Relaxed surfaces of MgSiCu2Se4 (I-42m)

Miller indices refer to the conventional cell with roughly a = 5.7 Å, c = 10.9 Å. A slab's termination, or an adsorbate's site, needn't be the most stable one. Unless it was free, the lattice is the bulk crystal's, which may come from another functional.

A (001) slab (6 Cu, 3 Mg, 12 Se and 3 Si atoms), relaxed in r2SCAN:
24
Lattice="5.6819 0 0 0 5.6819 0 0 0 30.6207" pbc="T T F"
Cu 0 2.841 8.303
Se 3.962 1.417 8.432
Se 1.72 4.265 8.432
Mg 0 0 9.844
Si 2.841 2.841 9.867
Se 1.533 1.558 11.273
Se 4.149 4.124 11.273
Cu 2.841 0 12.574
Cu 0 2.841 12.609
Se 4.382 1.291 13.917
Se 1.299 4.391 13.917
Si 0 0 15.31
Mg 2.841 2.841 15.31
Se 1.299 1.291 16.703
Se 4.382 4.391 16.703
Cu 2.841 0 18.047
Cu 0 2.841 18.011
Se 4.149 1.558 19.348
Se 1.533 4.124 19.348
Mg 0 0 20.776
Si 2.841 2.841 20.753
Se 1.72 1.417 22.189
Se 3.962 4.265 22.189
Cu 0 2.841 22.317

A (001) slab (6 Cu, 3 Mg, 12 Se and 3 Si atoms), relaxed in r2SCAN with the first 8 atoms held:
24
Lattice="5.6819 0 0 0 5.6819 0 0 0 29.2969" pbc="T T F"
Cu 2.841 0 12.594
Cu 0 2.841 12.594
Se 4.137 1.545 13.917
Se 1.545 4.137 13.917
Mg 0 0 15.31
Si 2.841 2.841 15.31
Se 1.545 1.545 16.703
Se 4.137 4.137 16.703
Cu 2.841 0 7.412
Cu 0 2.841 7.412
Se 4.313 1.368 8.301
Se 1.368 4.313 8.301
Si 0 0 9.849
Mg 2.841 2.841 9.843
Se 1.312 1.312 11.233
Se 4.37 4.37 11.233
Cu 2.841 0 18.092
Cu 0 2.841 18.092
Se 4.382 1.3 19.354
Se 1.3 4.382 19.354
Si 0 0 20.83
Mg 2.841 2.841 20.868
Se 1.266 1.266 22.163
Se 4.416 4.416 22.163
